Relaxed structures from a DFT study of interstitial H near the interface of HfO2 on In-terminated InP(001)

They can include metastable forms and reference structures, such as a clean host or a free molecule. Learned potentials proposed many of the starting structures, and made any amorphous part.

A periodic cell (H3Hf40In48O91P40, charge -1), relaxed in r2SCAN:
222
Lattice="11.8136 0 0 0 11.8136 0 -0.8021 0.7051 27.9106" pbc="T T T"
O 1.472 1.584 0.149
In 11.674 8.807 0.212
In 5.258 9.192 0.227
In 9.034 5.494 0.372
In 10.736 3.328 0.488
In 8.483 0.104 0.653
In 2.717 0.109 1.127
H 1.573 5.201 1.126
P 6.875 4.573 1.615
P 3.876 7.547 1.678
P 9.932 7.589 1.652
P 4.28 1.859 1.935
P 6.788 10.461 1.877
P 0.832 4.381 2.009
P 0.979 10.373 1.979
P 9.847 1.58 2.139
In 5.401 6.021 3.094
In 8.413 8.996 3.191
In 8.26 3.16 3.306
In 11.328 6.146 3.288
In 5.492 0.168 3.432
In 2.596 3.155 3.361
In 2.514 8.928 3.366
In 11.378 0.096 3.457
P 6.92 7.476 4.645
P 9.838 4.617 4.745
P 1.104 1.624 4.802
P 4.032 4.668 4.803
P 1.023 7.511 4.843
P 9.855 10.406 4.813
P 3.973 10.464 4.824
P 6.952 1.645 4.893
In 11.366 3.126 6.187
In 8.379 6.072 6.224
In 5.52 8.967 6.201
In 5.463 3.158 6.278
In 2.536 6.075 6.291
In 11.371 9.006 6.29
In 2.52 11.957 6.305
In 8.471 11.955 6.277
P 9.964 1.616 7.734
P 3.998 1.665 7.734
P 1.03 4.588 7.699
P 9.89 7.513 7.72
P 4.029 7.553 7.749
P 6.998 10.441 7.706
P 6.948 4.606 7.771
P 1.036 10.489 7.769
In 5.53 11.975 9.1
In 8.471 3.102 9.169
In 2.519 3.158 9.181
In 11.403 6.08 9.182
In 2.537 9.022 9.217
In 8.479 8.999 9.22
In 5.482 6.084 9.255
In 11.413 11.97 9.27
P 7.002 1.586 10.618
P 9.954 4.579 10.628
P 4.065 10.541 10.592
P 1.088 1.698 10.69
P 3.933 4.644 10.719
P 7.014 7.532 10.708
P 1.05 7.551 10.693
P 10.001 10.401 10.738
In 5.469 3.078 12.001
In 8.524 6.021 12.145
In 5.534 9.095 12.07
In 8.477 11.896 12.094
In 2.632 12.036 12.055
In -0.317 3.256 12.155
In 2.457 6.132 12.269
In 11.428 8.913 12.338
P 9.956 1.677 13.433
P 6.945 4.513 13.459
P 1.284 10.523 13.538
P 4.108 1.638 13.633
P 4.056 7.711 13.582
P 6.984 10.497 13.621
P 0.903 4.763 13.814
P 9.954 7.334 13.759
In 11.342 11.887 14.697
In 2.792 3.439 14.776
In 5.616 6.156 14.807
In 8.301 2.919 14.855
In 8.398 8.912 15.01
In 2.957 9.401 15.13
In 5.747 12.143 15.122
O 10.17 10.21 15.18
O 3.988 5.066 15.576
In 11.059 6.018 15.773
O 7.26 1.481 15.934
O 9.518 4.322 15.855
O 7.1 7.202 15.874
O 4.492 10.608 16.053
H 2.136 8.988 16.58
O -0.34 7.963 16.704
O 2.542 3.1 16.831
O -0.155 11.826 16.75
O 1.028 5.679 17.122
Hf 10.745 9.869 17.052
O 8.656 9.043 17.166
Hf 3.217 5.145 17.444
O 5.116 1.163 17.564
O 7.061 3.631 17.67
Hf 8.992 4.088 17.763
O 3.07 7.152 17.828
O 6.869 11.246 17.803
O 9.157 2.044 17.896
O -0.024 2.841 17.926
O 10.32 5.766 17.873
Hf 7.252 7.413 17.863
Hf 4.89 10.872 17.977
Hf 7.157 1.53 18.153
Hf 3.459 2.036 18.238
Hf 1.044 7.579 18.202
O 4.474 3.861 18.33
O 5.515 6.312 18.303
O 5.893 8.812 18.303
O 9.804 11.131 18.336
Hf 10.976 1.088 18.377
O 0.615 9.566 18.353
O 2.989 11.806 18.421
Hf 0.145 4.569 18.773
O 7.908 5.618 18.907
Hf 8.155 10.187 19.061
O 2.12 4.868 19.192
Hf 6.054 4.591 19.433
Hf 4.315 7.676 19.414
O 8.56 7.989 19.411
O 4.037 9.791 19.534
O 9.995 4.174 19.576
O 0.515 11.926 19.606
Hf 1.923 10.461 19.672
O 6.352 2.613 19.827
O -0.144 6.857 19.839
O 2.204 8.202 19.925
O 7.782 12.297 19.899
Hf 9.596 6.338 19.985
O 3.156 2.495 20.146
O 10.446 1.495 20.491
O 4.256 5.652 20.467
O 9.539 10.146 20.635
O 6.859 9.846 20.658
O 5.072 12.129 20.652
O 0.389 4.069 20.753
Hf 2.391 4.319 21.149
O 0.613 9.917 21.326
Hf 11.014 11.479 21.251
Hf 6.834 1.446 21.413
Hf 10.296 3.292 21.438
O 4.912 8.03 21.373
Hf 5.029 10.239 21.427
O 6.587 5.046 21.459
O 2.901 11.111 21.486
O 9.398 5.256 21.704
Hf 1.074 7.82 21.703
Hf 3.465 1.282 21.761
O 8.304 2.782 22.015
Hf 8.262 9.948 22.178
O 2.072 2.708 22.313
O 1.951 6.021 22.302
Hf 5.11 6.168 22.322
O 5.083 2.136 22.529
O 8.227 8.041 22.572
O 6.805 11.484 22.619
O 0.496 12.264 22.606
O -0.407 7.8 22.901
O 2.394 8.787 22.948
O 9.763 11.218 22.857
O 4.005 4.577 23.029
O -0.506 3.347 23.159
Hf 7.944 4.677 23.163
Hf 1.698 10.702 23.263
O 4.749 10.225 23.417
O 2.802 0.757 23.73
Hf 0.87 2.047 23.91
O 6.588 6.08 23.871
O 4.13 6.848 24.116
O 9.182 6.018 24.253
O 8.091 9.92 24.347
O 0.034 10.039 24.34
Hf 4.663 3.043 24.432
O 6.619 3.346 24.355
Hf 2.373 5.684 24.354
O 9.045 3.512 24.526
O 0.383 5.948 24.575
Hf 8.135 7.781 24.555
Hf 6.332 11.027 24.638
O 2.375 3.616 24.685
O 10.91 0.907 24.754
O 6.063 8.456 24.81
Hf 3.864 8.849 24.751
Hf 9.972 10.851 24.841
O 5.238 0.988 24.942
Hf 10.65 4.7 24.947
Hf -0.041 8.047 24.891
O 2.565 10.381 25.102
O 8.022 12.212 25.174
O 2.068 7.649 25.25
O 9.888 8.619 25.404
Hf 7.912 2.288 25.631
O 0.086 3.154 25.66
Hf 5.59 6.582 25.738
Hf 3.435 12.116 25.808
O 1.507 1.177 25.867
O 4.958 4.666 25.932
O 4.938 10.494 26.109
O 7.416 6.85 26.443
O 3.745 2.408 26.491
Hf -0.556 1.292 26.653
Hf 1.867 3.313 26.677
O 4.255 7.862 26.687
O 10.532 5.194 26.78
O 2.222 5.274 26.764
O 10.64 11.163 26.825
O 9.528 2.275 26.949
O 0.283 8.255 27.047
O 6.748 2.345 27.309
In 2.145 7.29 27.386
H 8.344 11.307 27.652
O 3.135 11.534 27.747
In 5.098 3.532 27.843

A periodic cell (H3Hf40In48O91P40, net moment 1 μB), relaxed in r2SCAN:
222
Lattice="11.8136 0 0 0 11.8136 0 -0.8021 0.7051 27.9106" pbc="T T T"
In 9.342 5.497 0.061
O 1.296 1.656 0.179
In 11.644 8.816 0.223
In 5.287 9.311 0.265
H 9.587 10.522 0.263
In 8.765 0.225 0.596
In 11.567 3.186 0.717
In 2.671 0.124 1.109
P 9.979 7.531 1.638
P 3.959 7.632 1.626
P 1.328 4.907 1.679
P 4.231 1.907 1.813
P 6.789 4.376 1.805
P 6.925 10.619 1.756
P 0.97 10.393 1.974
P 10.016 1.784 2.114
H 5.8 3.626 2.52
In 5.514 6.247 3.125
In 8.469 9.086 3.097
In 2.624 3.381 3.235
In 11.524 6.159 3.194
In 5.57 0.262 3.318
In 2.6 8.996 3.339
In 8.476 3.258 3.424
In 11.462 0.206 3.459
P 1.222 1.761 4.72
P 4.137 4.767 4.737
P 7.04 7.619 4.651
P 9.918 10.481 4.737
P 7.027 1.703 4.832
P 10.022 4.745 4.759
P 1.104 7.581 4.804
P 4.062 10.569 4.75
In 2.607 0.246 6.24
In 8.515 0.18 6.239
In 5.541 3.232 6.224
In 11.476 3.179 6.188
In 8.488 6.167 6.211
In 5.569 9.073 6.184
In 11.44 9.083 6.234
In 2.615 6.139 6.251
P 4.077 1.744 7.691
P 10.021 1.663 7.678
P 1.116 4.659 7.68
P 7.029 4.677 7.712
P 4.09 7.625 7.709
P 9.972 7.609 7.7
P 7.054 10.507 7.695
P 1.107 10.578 7.696
In 8.524 3.148 9.126
In 5.574 12.037 9.082
In 2.582 3.208 9.16
In 5.538 6.137 9.209
In 11.46 6.137 9.158
In 2.574 9.086 9.171
In 8.527 9.053 9.21
In 11.46 12.014 9.229
P 7.054 1.64 10.588
P 1.126 1.745 10.649
P 9.997 4.625 10.588
P 4.099 10.593 10.559
P 3.991 4.698 10.682
P 1.093 7.613 10.662
P 7.056 7.575 10.677
P 10.047 10.454 10.716
In 5.502 3.113 11.971
In 5.554 9.123 12.037
In 2.648 12.07 12.028
In -0.29 3.286 12.126
In 8.543 6.04 12.116
In 8.507 11.932 12.076
In 2.484 6.166 12.231
In 11.448 8.942 12.322
P 9.982 1.709 13.425
P 6.963 4.538 13.443
P 4.074 7.738 13.549
P 1.293 10.561 13.515
P 4.131 1.668 13.594
P 7.003 10.52 13.593
P 9.961 7.351 13.739
P 0.921 4.801 13.778
In 2.796 3.453 14.738
In 11.341 11.895 14.696
In 8.294 2.917 14.836
In 5.594 6.155 14.787
In 8.382 8.908 14.992
In 2.94 9.404 15.099
In 5.731 12.137 15.096
O 10.164 10.211 15.164
O 3.968 5.082 15.582
In 11.007 6.013 15.77
O 7.225 1.496 15.922
O 9.486 4.328 15.868
O 7.077 7.188 15.868
O 4.456 10.626 16.031
H 2.104 8.95 16.528
O -0.4 7.946 16.714
O 2.498 3.089 16.791
O -0.186 11.826 16.754
Hf 10.709 9.866 17.039
O 0.953 5.654 17.122
O 8.614 9.047 17.148
Hf 3.133 5.121 17.426
O 5.058 1.16 17.566
O 6.994 3.624 17.675
Hf 8.925 4.09 17.767
O 2.996 7.127 17.831
O 6.815 11.242 17.773
O 9.107 2.047 17.897
O -0.047 2.823 17.942
O 10.255 5.764 17.903
Hf 7.186 7.401 17.855
Hf 4.835 10.861 17.963
Hf 7.104 1.522 18.131
Hf 3.389 2.019 18.218
Hf 0.976 7.554 18.213
O 4.394 3.853 18.331
O 5.46 6.306 18.33
O 5.822 8.807 18.262
O 0.579 9.547 18.337
O 9.75 11.132 18.31
Hf 10.927 1.08 18.373
O 2.93 11.787 18.418
Hf 0.071 4.553 18.783
O 7.841 5.603 18.919
Hf 8.104 10.178 19.014
O 2.043 4.858 19.198
Hf 5.983 4.562 19.424
Hf 4.246 7.663 19.406
O 8.498 7.978 19.387
O 3.979 9.771 19.527
O 9.925 4.147 19.582
O 0.456 11.9 19.607
Hf 1.867 10.433 19.666
O 6.291 2.58 19.822
O -0.215 6.851 19.864
O 2.14 8.178 19.937
O 7.725 12.266 19.881
Hf 9.516 6.33 19.994
O 3.082 2.473 20.135
O 10.392 1.483 20.494
O 4.16 5.625 20.482
O 6.797 9.813 20.614
O 9.499 10.119 20.595
O 5 12.097 20.639
O 0.311 4.05 20.768
Hf 2.317 4.298 21.151
Hf 10.954 11.461 21.24
O 0.544 9.886 21.33
Hf 6.761 1.39 21.383
Hf 10.233 3.279 21.439
O 4.853 8.003 21.368
Hf 4.973 10.209 21.43
O 6.494 4.992 21.46
O 2.837 11.072 21.49
Hf 3.376 1.247 21.734
O 9.303 5.211 21.706
Hf 0.981 7.78 21.702
O 8.233 2.73 22.012
Hf 8.208 9.886 22.109
O 1.979 2.67 22.298
O 1.838 5.975 22.339
Hf 5.02 6.136 22.312
O 5 2.086 22.507
O 8.205 7.963 22.487
O 6.709 11.394 22.598
O 0.438 12.249 22.601
O 9.668 11.21 22.822
O -0.485 7.715 22.917
O 3.925 4.531 23.042
O 2.281 8.734 22.981
Hf 7.851 4.605 23.135
O -0.596 3.381 23.211
Hf 1.628 10.666 23.252
O 4.626 10.156 23.418
O 2.735 0.749 23.742
O 6.525 6.062 23.834
Hf 0.779 2.04 23.899
O 4.046 6.806 24.111
O 8.05 9.83 24.25
O 6.543 3.277 24.31
O 9.1 5.925 24.271
O -0.059 10.002 24.287
Hf 4.596 2.983 24.374
Hf 2.259 5.66 24.388
O 8.96 3.412 24.528
Hf 8.06 7.723 24.471
Hf 6.255 10.867 24.609
O 10.838 0.89 24.718
O 2.23 3.574 24.66
O 0.232 5.893 24.717
O 6.019 8.461 24.798
Hf 3.734 8.792 24.802
Hf 9.884 10.786 24.793
O 5.231 0.89 24.92
Hf -0.104 8.023 24.891
Hf 10.501 4.619 25.012
O 2.454 10.356 25.112
O 1.974 7.592 25.292
O 7.952 12.022 25.26
O 9.803 8.543 25.38
Hf 7.814 2.146 25.571
Hf 5.513 6.543 25.708
O -0.032 3.167 25.753
Hf 3.403 12.07 25.764
O 1.44 1.181 25.912
O 4.948 4.616 25.931
O 4.831 10.42 26.101
O 3.716 2.361 26.367
O 7.37 6.804 26.383
Hf -0.631 1.196 26.612
Hf 1.849 3.251 26.646
O 2.204 5.21 26.678
O 4.184 7.746 26.653
O 10.657 11.066 26.735
O 9.393 2.014 26.926
O 10.033 5.023 26.967
O 0.191 8.201 27.057
O 6.745 2.304 27.278
In 1.99 7.157 27.506
O 3.127 11.6 27.739
In 5.078 3.448 27.753

A periodic cell (H3Hf40In48O91P40, net moment 1 μB), relaxed in r2SCAN:
222
Lattice="11.8136 0 0 0 11.8136 0 -0.8021 0.7051 27.9106" pbc="T T T"
O 1.313 1.666 0.203
In 9.259 5.446 0.164
In 11.699 8.782 0.233
In 5.265 9.228 0.242
In 8.549 0.105 0.641
In 11.237 2.966 0.563
In 2.702 0.133 1.128
H 1.647 5.281 1.171
P 7.058 4.568 1.505
P 9.959 7.539 1.613
P 3.924 7.551 1.665
P 4.27 1.897 1.874
P 6.824 10.489 1.855
P 0.991 10.381 1.968
P 0.908 4.475 2.064
P 9.871 1.593 2.166
In 5.52 6.015 3.017
In 8.435 8.993 3.159
In 8.312 3.209 3.308
In 11.316 6.183 3.327
In 5.51 0.199 3.39
In 2.657 3.184 3.391
In 2.558 8.938 3.351
In 11.411 0.098 3.483
P 6.958 7.484 4.624
P 1.144 1.643 4.793
P 6.979 1.668 4.849
P 9.871 4.631 4.77
P 4.119 4.705 4.769
P 1.06 7.533 4.831
P 9.876 10.401 4.793
P 4.006 10.49 4.795
In 11.405 3.132 6.202
In 8.402 6.094 6.235
In 5.547 8.981 6.177
In 5.503 3.171 6.27
In 2.586 6.086 6.266
In 11.402 9.021 6.289
In 2.556 11.968 6.3
In 8.486 11.965 6.251
P 9.98 1.62 7.715
P 4.032 1.681 7.72
P 1.072 4.607 7.682
P 9.92 7.531 7.715
P 4.058 7.572 7.73
P 7.02 10.453 7.685
P 6.975 4.618 7.767
P 1.064 10.507 7.758
In 5.553 11.982 9.092
In 8.496 3.11 9.164
In 2.547 3.168 9.173
In 5.501 6.098 9.246
In 11.432 6.089 9.173
In 2.56 9.031 9.208
In 8.499 9.014 9.212
In 11.431 11.979 9.261
P 7.023 1.595 10.608
P 9.978 4.589 10.618
P 4.083 10.552 10.582
P 1.104 1.712 10.676
P 3.953 4.658 10.71
P 7.034 7.544 10.696
P 1.069 7.563 10.684
P 10.018 10.413 10.731
In 5.486 3.087 11.989
In 2.643 12.045 12.044
In 8.538 6.027 12.133
In 5.546 9.1 12.061
In 8.494 11.906 12.089
In -0.3 3.264 12.151
In 2.47 6.138 12.262
In 11.441 8.919 12.331
P 9.969 1.688 13.434
P 6.958 4.521 13.452
P 1.291 10.534 13.529
P 4.12 1.648 13.618
P 4.067 7.718 13.574
P 6.999 10.501 13.611
P 0.914 4.773 13.812
P 9.962 7.34 13.755
In 11.35 11.892 14.696
In 2.801 3.441 14.769
In 5.616 6.154 14.799
In 8.306 2.923 14.852
In 8.399 8.91 15.006
In 2.954 9.403 15.117
In 5.752 12.143 15.099
O 10.174 10.214 15.179
O 3.989 5.072 15.586
In 11.047 6.022 15.774
O 7.244 1.498 15.936
O 9.51 4.333 15.869
O 7.096 7.197 15.88
O 4.48 10.625 16.04
H 2.137 8.978 16.568
O -0.358 7.965 16.716
O 2.532 3.098 16.827
O -0.163 11.838 16.755
Hf 10.735 9.878 17.05
O 1.005 5.679 17.131
O 8.642 9.054 17.164
Hf 3.187 5.142 17.438
O 5.095 1.17 17.581
O 7.04 3.64 17.684
Hf 8.974 4.099 17.772
O 3.046 7.147 17.84
O 6.85 11.252 17.794
O 9.141 2.055 17.903
O -0.034 2.848 17.935
O 10.304 5.776 17.898
Hf 7.229 7.419 17.864
Hf 4.871 10.875 17.963
Hf 7.139 1.535 18.146
Hf 3.437 2.039 18.245
Hf 1.024 7.584 18.208
O 4.445 3.868 18.344
O 5.5 6.321 18.332
O 5.861 8.82 18.285
O 9.785 11.146 18.325
Hf 10.96 1.096 18.374
O 0.607 9.574 18.355
O 2.967 11.808 18.425
Hf 0.121 4.573 18.782
O 7.89 5.624 18.916
Hf 8.142 10.197 19.04
O 2.096 4.864 19.198
Hf 6.037 4.585 19.429
Hf 4.293 7.686 19.416
O 8.541 7.999 19.407
O 4.023 9.802 19.541
O 9.976 4.174 19.59
O 0.492 11.93 19.614
Hf 1.907 10.47 19.674
O 6.329 2.607 19.831
O -0.162 6.876 19.863
O 2.187 8.212 19.935
O 7.762 12.295 19.896
Hf 9.57 6.35 19.991
O 3.126 2.494 20.165
O 10.43 1.511 20.505
O 4.209 5.65 20.489
O 6.84 9.845 20.641
O 9.531 10.158 20.621
O 5.045 12.14 20.674
O 0.369 4.068 20.769
Hf 2.378 4.316 21.147
O 0.586 9.92 21.344
Hf 10.996 11.498 21.255
Hf 6.813 1.437 21.405
Hf 10.288 3.309 21.448
O 4.899 8.028 21.377
Hf 5.015 10.246 21.425
O 6.555 5.026 21.463
O 2.874 11.12 21.499
O 9.364 5.251 21.711
Hf 1.034 7.832 21.696
Hf 3.439 1.287 21.78
O 8.283 2.777 22.018
Hf 8.249 9.933 22.146
O 2.045 2.72 22.342
O 1.888 6.014 22.328
Hf 5.085 6.165 22.315
O 5.062 2.139 22.543
O 8.242 8.016 22.528
O 6.782 11.46 22.613
O 0.48 12.289 22.616
O -0.422 7.748 22.926
O 9.735 11.218 22.852
O 3.966 4.573 23.042
O 2.36 8.785 22.959
Hf 7.915 4.646 23.148
O -0.528 3.404 23.21
Hf 1.673 10.709 23.268
O 4.706 10.227 23.416
O 2.768 0.777 23.769
Hf 0.838 2.081 23.925
O 6.577 6.079 23.853
O 4.106 6.838 24.107
Hf 2.325 5.688 24.316
O 9.165 5.976 24.27
O 8.078 9.885 24.309
O 0.005 10.03 24.324
Hf 4.655 3.037 24.435
O 6.609 3.328 24.381
O 9.035 3.457 24.51
Hf 8.113 7.762 24.508
Hf 6.311 10.984 24.626
O 10.9 0.903 24.744
O 2.312 3.641 24.723
O 0.312 5.917 24.721
Hf 3.831 8.841 24.741
O 6.046 8.465 24.786
Hf 9.933 10.811 24.821
O 5.243 0.958 24.938
Hf -0.055 8.042 24.895
Hf 10.566 4.665 25.022
O 2.533 10.378 25.113
O 2.051 7.616 25.244
O 8.017 12.148 25.196
O 9.864 8.588 25.388
Hf 7.917 2.235 25.631
O 0.035 3.192 25.748
Hf 5.575 6.579 25.717
Hf 3.443 12.106 25.806
O 1.493 1.199 25.944
O 4.932 4.674 25.927
O 4.91 10.478 26.109
O 7.423 6.839 26.391
O 3.758 2.405 26.455
Hf -0.541 1.187 26.629
Hf 1.877 3.309 26.71
O 4.242 7.84 26.66
O 10.655 11.086 26.79
O 10.053 5.072 26.936
O 2.177 5.239 26.917
O 9.536 2.152 26.961
O 0.27 8.201 27.057
O 6.769 2.319 27.302
In 2.165 7.288 27.392
H 8.449 11.265 27.736
In 5.13 3.533 27.822
O 3.136 11.564 27.758

A periodic cell (H3Hf40In48O91P40, charge +1), relaxed in r2SCAN:
222
Lattice="11.8136 0 0 0 11.8136 0 -0.8021 0.7051 27.9106" pbc="T T T"
In 9.165 5.612 0.149
O 1.355 1.597 0.218
In 11.656 8.83 0.213
In 5.291 9.366 0.206
H 9.593 10.44 0.251
In 8.789 0.163 0.574
In 11.559 3.128 0.694
In 2.724 0.148 1.152
P 7.221 4.44 1.519
P 3.759 7.789 1.475
P 1.355 4.835 1.65
P 10.067 7.472 1.653
H 4.737 6.824 1.85
P 6.955 10.542 1.759
P 4.34 1.903 1.87
P 1.048 10.348 1.986
P 10.071 1.679 2.119
In 8.515 8.999 3.081
In 2.646 3.309 3.213
In 11.578 6.052 3.214
In 5.624 0.197 3.335
In 8.511 3.139 3.389
In 6.018 5.707 3.381
In 11.521 0.128 3.477
In 2.592 8.982 3.463
P 1.274 1.696 4.729
P 7.13 7.543 4.689
P 9.958 10.399 4.729
P 7.074 1.637 4.844
P 4.184 4.643 4.752
P 10.045 4.649 4.753
P 1.133 7.482 4.838
P 4.128 10.515 4.788
In 11.523 3.113 6.196
In 5.61 8.995 6.221
In 8.579 11.929 6.245
In 2.652 0.192 6.268
In 5.59 3.123 6.285
In 2.697 6.092 6.281
In 8.589 6.09 6.269
In 11.474 9.018 6.255
P 10.069 1.605 7.686
P 4.112 1.67 7.735
P 1.176 4.598 7.674
P 7.073 4.616 7.725
P 4.142 7.569 7.745
P 10.033 7.556 7.742
P 7.109 10.446 7.695
P 1.144 10.519 7.701
In 8.573 3.089 9.143
In 5.629 11.966 9.109
In 2.622 3.159 9.188
In 5.594 6.075 9.241
In 11.531 6.076 9.18
In 2.609 9.04 9.195
In 8.569 9.004 9.238
In 11.504 11.96 9.246
P 7.095 1.592 10.6
P 10.04 4.58 10.593
P 4.135 10.543 10.576
P 1.16 1.698 10.661
P 4.029 4.655 10.699
P 7.095 7.532 10.697
P 1.136 7.57 10.682
P 10.086 10.414 10.732
In 5.543 3.071 11.985
In 2.687 12.032 12.043
In -0.248 3.25 12.14
In 8.586 5.996 12.129
In 5.586 9.079 12.06
In 8.549 11.897 12.096
In 2.527 6.128 12.256
In -0.327 8.906 12.34
P 10.011 1.689 13.435
P 6.996 4.508 13.452
P 1.321 10.531 13.526
P 4.161 1.64 13.603
P 4.107 7.705 13.574
P 7.031 10.493 13.6
P 9.986 7.329 13.748
P 0.95 4.775 13.785
In 2.825 3.429 14.743
In 11.373 11.877 14.7
In 5.629 6.12 14.809
In 8.332 2.9 14.855
In 8.405 8.886 15.003
In 2.966 9.38 15.113
In 5.766 12.118 15.099
O 10.18 10.202 15.166
O 3.984 5.066 15.592
In 11.003 6.015 15.789
O 7.238 1.496 15.935
O 9.497 4.329 15.889
O 7.103 7.168 15.887
O 4.469 10.625 16.03
H 2.121 8.949 16.546
O -0.406 7.957 16.723
O 2.493 3.085 16.796
O -0.193 11.842 16.762
Hf 10.704 9.879 17.049
O 0.94 5.664 17.128
O 8.615 9.061 17.158
Hf 3.115 5.12 17.42
O 5.058 1.171 17.574
O 6.987 3.643 17.686
Hf 8.918 4.107 17.787
O 2.995 7.124 17.838
O 6.814 11.256 17.779
O 9.101 2.066 17.911
O 10.243 5.784 17.923
Hf 7.185 7.412 17.871
O -0.062 2.849 17.952
Hf 4.834 10.872 17.961
Hf 7.1 1.537 18.14
Hf 3.391 2.03 18.225
Hf 0.974 7.57 18.212
O 4.386 3.872 18.338
O 5.815 8.821 18.261
O 0.574 9.564 18.34
O 9.746 11.151 18.32
Hf 10.921 1.102 18.375
O 5.464 6.325 18.355
O 2.925 11.8 18.413
Hf 0.057 4.574 18.8
O 7.834 5.618 18.944
Hf 8.101 10.195 19.016
O 2.033 4.863 19.201
Hf 5.974 4.578 19.436
Hf 4.241 7.678 19.409
O 8.493 7.997 19.401
O 3.975 9.788 19.529
O 9.914 4.17 19.608
O 0.445 11.922 19.612
Hf 1.86 10.459 19.661
O 6.286 2.6 19.833
O -0.215 6.873 19.871
O 2.136 8.199 19.933
O 7.721 12.286 19.892
Hf 9.509 6.351 20.011
O 3.077 2.492 20.142
O 10.386 1.514 20.511
O 4.144 5.628 20.502
O 6.785 9.834 20.615
O 9.491 10.135 20.604
O 4.995 12.123 20.647
O 0.301 4.073 20.788
Hf 2.31 4.309 21.148
Hf 10.937 11.487 21.238
O 0.532 9.908 21.333
Hf 6.763 1.417 21.392
O 4.843 8.013 21.375
Hf 4.958 10.232 21.417
Hf 10.231 3.308 21.47
O 6.482 5.01 21.484
O 2.821 11.103 21.48
Hf 3.377 1.27 21.74
O 9.295 5.239 21.735
Hf 0.97 7.807 21.683
O 8.229 2.759 22.043
Hf 8.193 9.906 22.108
O 1.964 2.684 22.3
O 1.813 5.996 22.336
Hf 5.002 6.151 22.322
O 4.999 2.116 22.517
O 8.179 7.983 22.497
O 6.704 11.424 22.596
O 0.418 12.275 22.604
O 9.65 11.236 22.828
O -0.503 7.723 22.897
O 2.288 8.765 22.957
O 3.901 4.544 23.072
Hf 7.846 4.634 23.149
Hf 1.612 10.69 23.241
O -0.621 3.418 23.264
O 4.605 10.203 23.406
O 2.728 0.761 23.731
Hf 0.749 2.067 23.884
O 6.502 6.076 23.859
O 4.013 6.807 24.125
O 8.018 9.861 24.248
O 6.544 3.292 24.331
O 9.068 5.968 24.318
O -0.081 10.028 24.275
Hf 4.607 3.011 24.384
Hf 2.201 5.678 24.36
Hf 8.013 7.762 24.476
O 8.949 3.448 24.576
Hf 6.237 10.902 24.591
O 10.814 0.935 24.732
O 2.141 3.605 24.664
O 0.167 5.91 24.774
O 5.97 8.485 24.773
Hf 3.715 8.817 24.758
Hf 9.862 10.815 24.791
O 5.217 0.927 24.92
Hf -0.161 8.046 24.861
Hf 10.42 4.677 25.143
O 2.435 10.378 25.107
O 1.929 7.623 25.236
O 7.943 12.042 25.273
O 9.766 8.595 25.37
Hf 7.805 2.16 25.595
Hf 5.47 6.557 25.714
Hf 3.382 12.108 25.735
O 1.408 1.245 25.863
O -0.113 3.263 25.918
O 4.981 4.625 25.991
O 4.814 10.458 26.073
O 3.697 2.398 26.367
O 7.317 6.894 26.405
Hf -0.62 1.204 26.621
Hf 1.833 3.287 26.649
O 4.14 7.782 26.646
O 2.225 5.241 26.66
O 10.678 11.079 26.738
O 9.388 2.003 26.962
O 0.136 8.189 27.027
O 9.795 5.056 27.119
O 6.738 2.257 27.308
In 1.952 7.187 27.4
O 3.121 11.65 27.718
In 5.099 3.44 27.797
